Relaxed structures: I-42m Zr3GeO8(001) on Ia-3 Lu2O3(100)

4 cells of Zr3GeO8(001) on 1 of Lu2O3(100), with [010] along [001]; the film is strained by +2.2% and +2.2% in the plane and −1.2% along its normal. The learned potential PET-MAD placed the film on the substrate, for up to three pairs of terminations. DFT then relaxed up to 6 Å on each side of the interface, with the rest of the substrate held and the rest of the film rigid, and the same atoms of each slab alone.

The strained slab of I-42m Zr3GeO8(001) alone (16 Ge, 128 O and 48 Zr atoms), relaxed in r2SCAN+rVV10:
192
Lattice="10.2395 0 0 0 10.2395 0 0 0 33.6" pbc="T T F"
O 6.099 1.191 6.886
O 1.361 1.573 6.884
O 8.881 3.528 6.884
O 4.143 3.91 6.886
O 0.98 6.31 6.886
O 6.48 6.693 6.884
O 3.761 8.648 6.884
O 9.263 9.03 6.886
Zr 0.166 0.241 7.791
Zr 7.431 2.386 7.792
Zr 2.811 2.715 7.792
Zr 10.076 4.859 7.791
Zr 5.285 5.361 7.791
Zr 2.311 7.506 7.792
Zr 7.931 7.834 7.792
Zr 4.956 9.979 7.791
O 3.587 0.984 8.638
O 8.675 1.016 8.638
O 1.567 4.085 8.639
O 6.655 4.117 8.638
O 3.555 6.135 8.639
O 8.707 6.103 8.638
O 1.535 9.237 8.638
O 6.687 9.205 8.638
O 1.037 1.409 9.526
O 6.267 1.52 9.528
O 3.975 3.583 9.528
O 9.205 3.693 9.526
O 6.156 6.529 9.526
O 1.147 6.639 9.528
O 9.095 8.702 9.528
O 4.085 8.812 9.526
Ge 0.001 2.551 10.417
Ge 5.121 2.551 10.418
Zr 2.56 5.111 10.358
Zr 7.68 5.111 10.358
Ge 0.001 7.671 10.418
Ge 5.121 7.671 10.417
Zr 2.56 10.231 10.358
Zr 7.68 10.231 10.358
O 4.045 1.43 11.295
O 9.128 1.468 11.295
O 1.115 3.634 11.295
O 6.197 3.671 11.296
O 9.165 6.55 11.295
O 4.008 6.587 11.295
O 1.077 8.791 11.296
O 6.234 8.753 11.295
O 1.572 0.992 12.037
O 6.683 0.983 12.038
O 3.556 4.12 12.037
O 8.667 4.111 12.036
O 1.563 6.103 12.039
O 6.691 6.112 12.038
O 3.547 9.231 12.036
O 8.675 9.24 12.037
Zr 2.556 2.555 12.962
Zr 7.675 2.555 12.962
Zr 5.116 5.115 12.962
Zr 10.236 5.115 12.962
Zr 2.556 7.675 12.962
Zr 7.675 7.675 12.962
Zr 5.116 10.235 12.962
Zr 10.236 10.235 12.962
O 4.119 1.565 13.897
O 9.238 1.565 13.897
O 0.994 3.546 13.898
O 6.114 3.546 13.898
O 4.119 6.684 13.897
O 9.238 6.684 13.897
O 0.994 8.665 13.898
O 6.114 8.665 13.898
O 1.458 1.061 14.617
O 6.578 1.061 14.617
O 3.656 4.048 14.616
O 8.775 4.048 14.616
O 1.458 6.181 14.617
O 6.578 6.181 14.617
O 3.656 9.168 14.616
O 8.775 9.168 14.616
Zr 5.118 2.555 15.543
Zr 10.238 2.555 15.543
Ge 2.558 5.115 15.544
Ge 7.677 5.115 15.544
Zr 5.118 7.675 15.543
Zr 10.238 7.675 15.543
Ge 2.558 10.235 15.544
Ge 7.677 10.235 15.544
O 3.625 1.092 16.473
O 8.745 1.092 16.473
O 1.495 4.013 16.473
O 6.615 4.013 16.473
O 3.625 6.212 16.473
O 8.745 6.212 16.473
O 1.495 9.133 16.473
O 6.615 9.133 16.473
O 0.991 1.555 17.191
O 6.111 1.555 17.191
O 4.13 3.55 17.191
O 9.25 3.55 17.191
O 0.991 6.675 17.191
O 6.111 6.675 17.191
O 4.13 8.67 17.191
O 9.25 8.67 17.191
Zr 2.556 2.555 18.126
Zr 7.676 2.555 18.126
Zr 5.116 5.115 18.126
Zr 10.235 5.115 18.126
Zr 2.556 7.675 18.126
Zr 7.676 7.675 18.126
Zr 5.116 10.235 18.126
Zr 10.235 10.235 18.126
O 3.554 0.986 19.062
O 8.674 0.986 19.062
O 1.559 4.124 19.062
O 6.678 4.124 19.062
O 3.554 6.105 19.062
O 8.674 6.105 19.062
O 1.559 9.244 19.062
O 6.678 9.244 19.062
O 1.096 1.488 19.78
O 6.215 1.488 19.78
O 4.018 3.621 19.781
O 9.138 3.621 19.781
O 1.096 6.608 19.78
O 6.215 6.608 19.78
O 4.018 8.741 19.781
O 9.138 8.741 19.781
Ge 5.117 2.555 20.709
Ge 10.237 2.555 20.709
Zr 2.558 5.115 20.708
Zr 7.678 5.115 20.708
Ge 5.117 7.675 20.709
Ge 10.237 7.675 20.709
Zr 2.558 10.235 20.708
Zr 7.678 10.235 20.708
O 4.055 1.453 21.637
O 9.175 1.453 21.637
O 1.065 3.652 21.638
O 6.185 3.652 21.638
O 4.055 6.573 21.637
O 9.175 6.573 21.637
O 1.065 8.772 21.638
O 6.185 8.772 21.638
O 1.577 0.986 22.397
O 6.696 0.986 22.397
O 3.538 4.123 22.396
O 8.657 4.123 22.396
O 1.577 6.106 22.397
O 6.696 6.106 22.397
O 3.538 9.243 22.396
O 8.657 9.243 22.396
Zr 5.112 0.001 23.299
Zr 10.232 0.001 23.299
Zr 2.55 2.559 23.313
Zr 7.669 2.559 23.313
Zr 5.112 5.121 23.299
Zr 10.232 5.121 23.299
Zr 2.55 7.679 23.313
Zr 7.669 7.679 23.313
O 4.133 1.581 24.169
O 9.253 1.581 24.169
O 0.97 3.54 24.168
O 6.09 3.54 24.168
O 4.133 6.701 24.169
O 9.253 6.701 24.169
O 0.97 8.66 24.168
O 6.09 8.66 24.168
O 1.444 1.108 25.115
O 6.564 1.108 25.115
O 3.657 4.012 25.115
O 8.777 4.012 25.115
O 1.444 6.228 25.115
O 6.564 6.228 25.115
O 3.657 9.132 25.115
O 8.777 9.132 25.115
Zr 5.112 2.561 25.811
Zr 10.232 2.561 25.811
Zr 5.112 7.68 25.811
Zr 10.232 7.68 25.811
Ge 2.551 0.001 26.054
Ge 7.671 0.001 26.054
Ge 2.551 5.12 26.054
Ge 7.671 5.12 26.054
O 3.733 1.183 26.728
O 8.853 1.183 26.728
O 1.369 3.936 26.726
O 6.489 3.936 26.726
O 3.733 6.303 26.728
O 8.853 6.303 26.728
O 1.369 9.056 26.726
O 6.489 9.056 26.726

The interface (16 Ge, 64 Lu, 224 O and 48 Zr atoms), relaxed in r2SCAN+rVV10:
352
Lattice="10.2395 0 0 0 10.2395 0 0 0 57.6" pbc="T T F"
O 8.641 6.395 7.211
Lu 4.771 7.437 8.417
Lu 9.754 7.615 8.418
Lu 7.916 5.096 8.667
Lu 2.535 0.127 8.753
O 1.357 8.552 9.149
O 3.85 1.578 9.387
O 9.248 3.618 9.426
O 6.37 6.756 9.367
O 3.634 6.191 9.475
O 4.071 9.027 9.511
O 8.786 9.011 9.501
O 6.956 0.855 9.639
O 1.242 1.13 9.948
O 6.459 3.995 9.856
O 9.104 6.34 9.983
Lu 5.287 0.431 10.642
Lu 7.758 2.461 10.601
Lu 5.215 5.334 10.83
Lu 2.547 7.615 10.816
Lu 10.178 9.929 10.82
Lu 2.668 2.428 10.912
Lu 7.63 7.798 10.856
Lu 10.121 4.731 10.967
O 1.131 6.339 11.821
O 9.194 1.216 11.905
O 4.031 3.875 11.874
O 6.14 9.032 11.868
O 1.57 9.105 12.129
O 3.576 1.097 12.204
O 1.256 3.55 12.199
O 8.688 4.011 12.249
O 6.685 6.244 12.189
O 6.373 1.624 12.276
O 3.877 6.683 12.291
O 8.98 8.693 12.34
Lu 7.64 0.053 13.07
Lu 2.584 5.116 13.081
Lu 4.822 2.536 13.421
Lu 9.899 2.548 13.429
Lu 0.331 7.689 13.413
Lu 5.445 7.681 13.412
Lu 2.564 10.225 13.748
Lu 7.667 5.125 13.768
O 1.23 1.562 14.554
O 6.349 3.558 14.554
O 9.01 6.682 14.554
O 3.89 8.678 14.554
O 8.678 1.11 14.674
O 3.558 4.01 14.674
O 1.562 6.229 14.674
O 6.682 9.13 14.674
O 4.01 1.23 15.007
O 9.13 3.89 15.007
O 6.229 6.349 15.007
O 1.11 9.01 15.007
Lu 0 0.339 16.004
Lu 2.56 2.56 16.004
Lu 7.68 2.56 16.004
Lu 5.12 4.78 16.004
Lu 0 5.459 16.004
Lu 2.56 7.68 16.004
Lu 7.68 7.68 16.004
Lu 5.12 9.9 16.004
O 6.229 1.23 17.002
O 1.11 3.89 17.002
O 4.01 6.349 17.002
O 9.13 9.01 17.002
O 1.562 1.11 17.335
O 6.682 4.01 17.335
O 8.678 6.229 17.335
O 3.558 9.13 17.335
O 9.01 1.562 17.455
O 3.89 3.558 17.455
O 1.23 6.682 17.455
O 6.349 8.678 17.455
Lu 7.68 0 18.225
Lu 2.56 5.12 18.225
Lu 0.339 2.56 18.564
Lu 5.459 2.56 18.564
Lu 4.78 7.68 18.564
Lu 9.9 7.68 18.564
Lu 2.56 0 18.904
Lu 7.68 5.12 18.904
O 3.89 1.562 19.674
O 9.01 3.558 19.674
O 6.349 6.682 19.674
O 1.23 8.678 19.674
O 6.682 1.11 19.794
O 1.562 4.01 19.794
O 3.558 6.229 19.794
O 8.678 9.13 19.794
O 1.11 1.23 20.126
O 6.229 3.89 20.126
O 9.13 6.349 20.126
O 4.01 9.01 20.126
Lu 5.12 0.339 21.124
Lu 2.56 2.56 21.124
Lu 7.68 2.56 21.124
Lu 0 4.78 21.124
Lu 5.12 5.459 21.124
Lu 2.56 7.68 21.124
Lu 7.68 7.68 21.124
Lu 0 9.9 21.124
O 9.13 1.23 22.122
O 4.01 3.89 22.122
O 1.11 6.349 22.122
O 6.229 9.01 22.122
O 3.558 1.11 22.454
O 8.678 4.01 22.454
O 6.682 6.229 22.454
O 1.562 9.13 22.454
O 6.349 1.562 22.574
O 1.23 3.558 22.574
O 3.89 6.682 22.574
O 9.01 8.678 22.574
Lu 7.658 0.009 23.337
Lu 2.563 5.117 23.337
Lu 4.738 2.557 23.67
Lu 9.908 2.57 23.67
Lu 0.342 7.661 23.678
Lu 5.433 7.702 23.697
Lu 7.704 5.216 24.047
Lu 2.613 10.181 24.03
O 1.239 1.49 24.697
O 6.333 3.635 24.694
O 3.917 8.647 24.837
O 8.645 1.173 24.924
O 3.475 3.956 24.905
O 1.558 6.22 24.869
O 6.659 9.161 24.918
O 9 6.75 25.032
O 4.04 1.255 25.229
O 6.228 6.394 25.245
O 1.106 8.945 25.167
O 9.137 3.926 25.277
Lu 10.221 0.186 26.06
Lu 7.548 2.686 26.056
Lu 5.016 4.867 26.195
Lu 0.176 5.519 26.207
Lu 2.475 2.427 26.257
Lu 7.516 7.893 26.287
Lu 4.97 9.917 26.398
Lu 2.547 7.809 26.462
O 3.843 6.242 27.216
O 8.828 9.357 27.185
O 6.404 1.291 27.3
O 1.137 3.958 27.34
O 3.196 9.575 27.308
O 0.892 1.351 27.452
O 6.636 4.051 27.452
O 3.877 3.397 27.566
O 1.167 6.636 27.666
O 6.294 8.765 27.795
Lu 2.559 5.151 28.429
Lu 7.531 10.21 28.539
Lu 5.502 2.804 28.598
Lu 0.32 2.639 28.869
O 8.455 1.98 29.501
O 2.081 3.433 29.848
O 4.708 4.397 29.981
O 5.954 1.055 30.102
O 6.74 6.597 30.341
O 9.535 4.135 30.401
O 1.67 6.183 30.439
O 8.958 9.29 30.354
O 1.007 1.191 30.471
O 3.929 9.025 30.456
Ge 5.586 5.44 31.01
Ge 5.064 10.191 31.118
Ge 0.368 5.248 31.228
Ge 10.212 10.234 31.223
Zr 8.03 2.693 31.271
Zr 2.747 7.722 31.386
Zr 7.884 7.8 31.39
Zr 2.487 2.525 31.457
O 6.646 4.296 31.949
O 4.421 6.454 31.978
O 9.518 6.488 31.976
O 1.126 9.094 32.02
O 6.328 9.235 32.025
O 4.029 1.076 32.106
O 9.185 1.13 32.215
O 1.248 4.113 32.338
O 6.725 1.673 32.865
O 3.721 3.623 32.875
O 8.891 3.639 32.972
O 6.917 6.769 33.033
O 3.637 8.69 33.046
O 8.803 8.799 33.027
O 1.547 1.519 33.056
O 1.765 6.692 33.054
Zr 7.645 0.057 33.816
Zr 5.124 2.478 33.827
Zr 5.202 7.592 33.846
Zr 2.553 5.015 33.926
Zr 7.672 5.041 33.853
Zr 0.056 7.614 33.858
Zr 2.58 10.184 33.91
Zr 0.003 2.501 33.963
O 6.098 4.079 34.729
O 9.283 6.04 34.722
O 6.123 9.238 34.742
O 4.125 0.972 34.795
O 9.213 0.96 34.831
O 4.157 6.067 34.754
O 1.007 9.214 34.772
O 1.017 4.052 34.886
O 6.587 1.449 35.508
O 3.63 3.595 35.522
O 8.746 3.598 35.536
O 1.461 1.42 35.574
O 1.454 6.552 35.562
O 6.569 6.551 35.554
O 3.643 8.739 35.575
O 8.804 8.674 35.566
Ge 2.552 2.513 36.455
Ge 7.672 2.513 36.455
Zr 5.112 5.074 36.455
Zr 10.232 5.074 36.455
Ge 2.552 7.633 36.455
Ge 7.672 7.633 36.455
Zr 5.112 10.193 36.455
Zr 10.232 10.193 36.455
O 3.615 1.412 37.384
O 8.735 1.412 37.384
O 1.485 3.61 37.384
O 6.605 3.61 37.384
O 3.615 6.531 37.384
O 8.735 6.531 37.384
O 1.485 8.73 37.384
O 6.605 8.73 37.384
O 0.98 0.949 38.102
O 6.1 0.949 38.102
O 4.119 4.073 38.102
O 9.239 4.073 38.102
O 0.98 6.069 38.102
O 6.1 6.069 38.102
O 4.119 9.193 38.102
O 9.239 9.193 38.102
Zr 5.114 2.513 39.037
Zr 10.234 2.513 39.037
Zr 2.554 5.073 39.037
Zr 7.674 5.073 39.037
Zr 5.114 7.633 39.037
Zr 10.234 7.633 39.037
Zr 2.554 10.193 39.037
Zr 7.674 10.193 39.037
O 3.551 1.523 39.972
O 8.671 1.523 39.972
O 1.556 3.504 39.973
O 6.676 3.504 39.973
O 3.551 6.643 39.972
O 8.671 6.643 39.972
O 1.556 8.624 39.973
O 6.676 8.624 39.973
O 1.092 1.02 40.692
O 6.212 1.02 40.692
O 4.014 4.007 40.691
O 9.134 4.007 40.691
O 1.092 6.139 40.692
O 6.212 6.139 40.692
O 4.014 9.126 40.691
O 9.134 9.126 40.691
Zr 2.552 2.514 41.619
Zr 7.672 2.514 41.619
Ge 5.112 5.073 41.62
Ge 10.232 5.073 41.62
Zr 2.552 7.633 41.619
Zr 7.672 7.633 41.619
Ge 5.112 10.193 41.62
Ge 10.232 10.193 41.62
O 4.045 1.05 42.549
O 9.165 1.05 42.549
O 1.055 3.971 42.548
O 6.175 3.971 42.548
O 4.045 6.17 42.549
O 9.165 6.17 42.549
O 1.055 9.091 42.548
O 6.175 9.091 42.548
O 1.559 1.513 43.266
O 6.679 1.513 43.266
O 3.54 3.509 43.266
O 8.66 3.509 43.266
O 1.559 6.633 43.266
O 6.679 6.633 43.266
O 3.54 8.628 43.266
O 8.66 8.628 43.266
Zr 5.114 2.514 44.201
Zr 10.234 2.514 44.201
Zr 2.554 5.073 44.201
Zr 7.674 5.073 44.201
Zr 5.114 7.633 44.201
Zr 10.234 7.633 44.201
Zr 2.554 10.193 44.201
Zr 7.674 10.193 44.201
O 4.116 0.944 45.137
O 9.236 0.944 45.137
O 0.991 4.083 45.137
O 6.111 4.083 45.137
O 4.116 6.064 45.137
O 9.236 6.064 45.137
O 0.991 9.202 45.137
O 6.111 9.202 45.137
O 1.45 1.425 45.874
O 6.57 1.425 45.874
O 3.656 3.605 45.874
O 8.775 3.605 45.874
O 1.45 6.545 45.874
O 6.57 6.545 45.874
O 3.656 8.724 45.874
O 8.775 8.724 45.874
Ge 2.552 2.514 46.771
Ge 7.672 2.514 46.771
Zr 5.112 5.075 46.801
Zr 10.232 5.075 46.801
Ge 2.552 7.634 46.771
Ge 7.672 7.634 46.771
Zr 5.112 10.195 46.801
Zr 10.232 10.195 46.801
O 3.637 1.419 47.667
O 8.757 1.419 47.667
O 1.467 3.612 47.664
O 6.587 3.612 47.664
O 3.637 6.539 47.667
O 8.757 6.539 47.667
O 1.467 8.732 47.664
O 6.587 8.732 47.664
O 1.006 0.977 48.503
O 6.126 0.977 48.503
O 4.095 4.058 48.504
O 9.215 4.058 48.504
O 1.006 6.096 48.503
O 6.126 6.096 48.503
O 4.095 9.177 48.504
O 9.215 9.177 48.504
Zr 5.113 2.519 49.364
Zr 10.233 2.519 49.364
Zr 2.553 5.078 49.357
Zr 7.673 5.078 49.357
Zr 5.113 7.638 49.364
Zr 10.233 7.638 49.364
Zr 2.553 10.198 49.357
Zr 7.673 10.198 49.357
O 3.752 1.317 50.29
O 8.871 1.317 50.29
O 1.357 3.715 50.289
O 6.477 3.715 50.289
O 3.752 6.437 50.29
O 8.871 6.437 50.29
O 1.357 8.834 50.289
O 6.477 8.834 50.289
